Relaxed surfaces of K2Ti6O13 (C2/m)

Miller indices refer to the conventional cell with roughly a = 15.6 Å, b = 3.8 Å, c = 9.1 Å, beta = 99.8°. A slab's termination, or an adsorbate's site, needn't be the most stable one. Unless it was free, the lattice is the bulk crystal's, which may come from another functional.

A (110) slab with H added as an adsorbate (1 H, 4 K, 26 O and 12 Ti atoms, net moment 1 μB), relaxed in r2SCAN with the first 21 atoms held:
43
Lattice="8.0394 0 0 -1.5138 9.0127 0 0 0 22.5792" pbc="T T F"
K 0.076 6.923 6.576
O 2.481 1.132 6.849
O 2.847 3.981 7.108
O 5.293 0.71 7.357
Ti 4.047 2.042 7.396
O 5.287 3.53 7.44
O 5.611 6.467 7.378
O 3.174 6.916 7.387
Ti 4.377 5.095 7.623
Ti 4.724 8.14 7.874
O 6.485 8.94 8.064
Ti 1.509 0.851 8.387
O 0.739 2.601 8.488
Ti 1.907 3.934 8.73
O 1.073 5.557 8.715
O 1.096 8.261 8.816
Ti 2.289 6.997 9.028
O 3.331 2.128 9.07
O 3.682 5.093 9.324
O 4.159 7.949 9.554
K 6.55 2.097 9.763
K -0.987 6.748 10.245
O 1.479 0.92 10.529
O 1.938 3.757 10.749
O 2.279 6.75 11.014
Ti 3.275 1.872 11.056
O 4.476 0.576 11.36
O 4.521 3.325 11.407
Ti 3.7 4.938 11.353
Ti 4.126 8.08 11.563
O 4.847 6.254 11.665
O 5.667 8.937 11.943
Ti 0.912 0.723 12.226
Ti 1.218 3.721 12.43
O 0.254 5.338 12.529
Ti 1.464 6.727 12.642
O 2.372 2.007 12.737
O -0.055 2.405 12.665
O 0.334 8.152 12.779
O 2.68 4.936 12.999
O 3.164 7.635 13.394
K 5.519 1.985 13.479
H 3.707 6.931 13.772

A (110) slab with H added as an adsorbate (1 H, 4 K, 26 O and 12 Ti atoms, net moment 1 μB), relaxed in r2SCAN with the first 21 atoms held:
43
Lattice="8.0394 0 0 -1.5138 9.0127 0 0 0 22.5792" pbc="T T F"
K 0.076 6.923 6.576
O 2.481 1.132 6.849
O 2.847 3.981 7.108
O 5.293 0.71 7.357
Ti 4.047 2.042 7.396
O 5.287 3.53 7.44
O 5.611 6.467 7.378
O 3.174 6.916 7.387
Ti 4.377 5.095 7.623
Ti 4.724 8.14 7.874
O 6.485 8.94 8.064
Ti 1.509 0.851 8.387
O 0.739 2.601 8.488
Ti 1.907 3.934 8.73
O 1.073 5.557 8.715
O 1.096 8.261 8.816
Ti 2.289 6.997 9.028
O 3.331 2.128 9.07
O 3.682 5.093 9.324
O 4.159 7.949 9.554
K 6.55 2.097 9.763
K -0.951 6.839 10.18
O 1.452 0.913 10.519
O 1.931 3.759 10.756
O 2.421 6.726 11.006
Ti 3.244 1.902 11.059
O 4.487 0.649 11.248
O 4.477 3.338 11.418
Ti 3.568 4.906 11.36
Ti 3.993 8.113 11.646
O 4.992 6.222 11.738
O 5.594 8.957 11.976
Ti 0.852 0.689 12.212
Ti 1.113 3.778 12.448
O 0.191 5.333 12.466
H 5.561 6.114 12.51
O 2.38 1.946 12.692
O -0.068 2.404 12.739
Ti 1.532 6.794 12.689
O 0.206 8.162 12.736
O 2.622 4.914 12.999
O 3.097 7.802 13.199
K 5.472 1.875 13.52

A (110) slab with H added as an adsorbate (1 H, 4 K, 26 O and 12 Ti atoms, net moment 1 μB), relaxed in HSE06+D4 with the first 21 atoms held:
43
Lattice="8.0394 0 0 -1.5138 9.0127 0 0 0 22.5792" pbc="T T F"
K 0.076 6.923 6.576
O 2.481 1.132 6.849
O 2.847 3.981 7.108
O 5.293 0.71 7.357
Ti 4.047 2.042 7.396
O 5.287 3.53 7.44
O 5.611 6.467 7.378
O 3.174 6.916 7.387
Ti 4.377 5.095 7.623
Ti 4.724 8.14 7.874
O 6.485 8.94 8.064
Ti 1.509 0.851 8.387
O 0.739 2.601 8.488
Ti 1.907 3.934 8.73
O 1.073 5.557 8.715
O 1.096 8.261 8.816
Ti 2.289 6.997 9.028
O 3.331 2.128 9.07
O 3.682 5.093 9.324
O 4.159 7.949 9.554
K 6.55 2.097 9.763
K -0.979 6.654 10.255
O 1.483 0.897 10.498
O 1.957 3.749 10.733
O 2.243 6.755 10.978
Ti 3.273 1.782 11.06
Ti 3.705 4.896 11.335
O 4.574 0.549 11.414
O 4.54 3.359 11.425
O 4.823 6.272 11.623
Ti 4.19 8.077 11.567
O 5.715 8.868 11.93
Ti 0.981 0.735 12.192
Ti 1.209 3.707 12.387
O -0.076 2.414 12.519
O 0.265 5.329 12.502
Ti 1.475 6.713 12.596
O 0.371 8.145 12.745
O 2.312 2.032 12.766
O 2.668 4.946 12.954
O 3.19 7.607 13.336
K 5.52 2.134 13.491
H 3.707 6.882 13.706

A (110) slab (4 K, 26 O and 12 Ti atoms), relaxed in HSE06+D4 with the first 21 atoms held:
42
Lattice="8.0394 0 0 -1.5138 9.0127 0 0 0 22.5792" pbc="T T F"
K 0.076 6.923 6.576
O 2.481 1.132 6.849
O 2.847 3.981 7.108
O 5.293 0.71 7.357
Ti 4.047 2.042 7.396
O 5.287 3.53 7.44
O 5.611 6.467 7.378
O 3.174 6.916 7.387
Ti 4.377 5.095 7.623
Ti 4.724 8.14 7.874
O 6.485 8.94 8.064
Ti 1.509 0.851 8.387
O 0.739 2.601 8.488
Ti 1.907 3.934 8.73
O 1.073 5.557 8.715
O 1.096 8.261 8.816
Ti 2.289 6.997 9.028
O 3.331 2.128 9.07
O 3.682 5.093 9.324
O 4.159 7.949 9.554
K 6.55 2.097 9.763
K -0.923 6.687 10.295
O 1.487 0.917 10.503
O 1.961 3.782 10.735
Ti 3.367 1.853 11.032
O 2.306 6.732 10.984
O 4.551 0.603 11.255
O 4.562 3.301 11.332
Ti 3.736 4.919 11.328
O 4.887 6.258 11.568
Ti 4.142 8.007 11.67
O 5.682 8.925 11.989
Ti 0.916 0.728 12.162
Ti 1.286 3.768 12.428
O 2.461 1.937 12.649
O 0.047 2.396 12.647
O 0.393 5.331 12.63
Ti 1.586 6.844 12.643
O 0.351 8.159 12.673
O 2.816 4.842 12.936
O 3.152 7.713 13.188
K 5.596 2.008 13.474

A (110) slab with H added as an adsorbate (1 H, 4 K, 26 O and 12 Ti atoms, net moment 1 μB), relaxed in HSE06+D4 with the first 21 atoms held:
43
Lattice="8.0394 0 0 -1.5138 9.0127 0 0 0 22.5792" pbc="T T F"
K 0.076 6.923 6.576
O 2.481 1.132 6.849
O 2.847 3.981 7.108
O 5.293 0.71 7.357
Ti 4.047 2.042 7.396
O 5.287 3.53 7.44
O 5.611 6.467 7.378
O 3.174 6.916 7.387
Ti 4.377 5.095 7.623
Ti 4.724 8.14 7.874
O 6.485 8.94 8.064
Ti 1.509 0.851 8.387
O 0.739 2.601 8.488
Ti 1.907 3.934 8.73
O 1.073 5.557 8.715
O 1.096 8.261 8.816
Ti 2.289 6.997 9.028
O 3.331 2.128 9.07
O 3.682 5.093 9.324
O 4.159 7.949 9.554
K 6.55 2.097 9.763
K -1.015 6.664 10.233
O 1.489 0.92 10.507
O 1.927 3.762 10.72
Ti 3.334 1.876 11.046
O 2.326 6.748 11.006
Ti 3.72 4.947 11.341
O 4.475 0.627 11.359
O 4.525 3.314 11.362
Ti 4.152 8.051 11.606
O 4.889 6.168 11.686
O 5.733 8.958 11.969
Ti 0.895 0.724 12.16
Ti 1.245 3.732 12.39
O 0.282 5.334 12.497
O -0.013 2.413 12.629
Ti 1.46 6.743 12.608
O 2.397 1.997 12.672
O 0.357 8.152 12.693
O 2.689 4.89 12.967
O 3.101 7.543 13.431
K 5.573 2.058 13.451
H 3.617 6.808 13.781
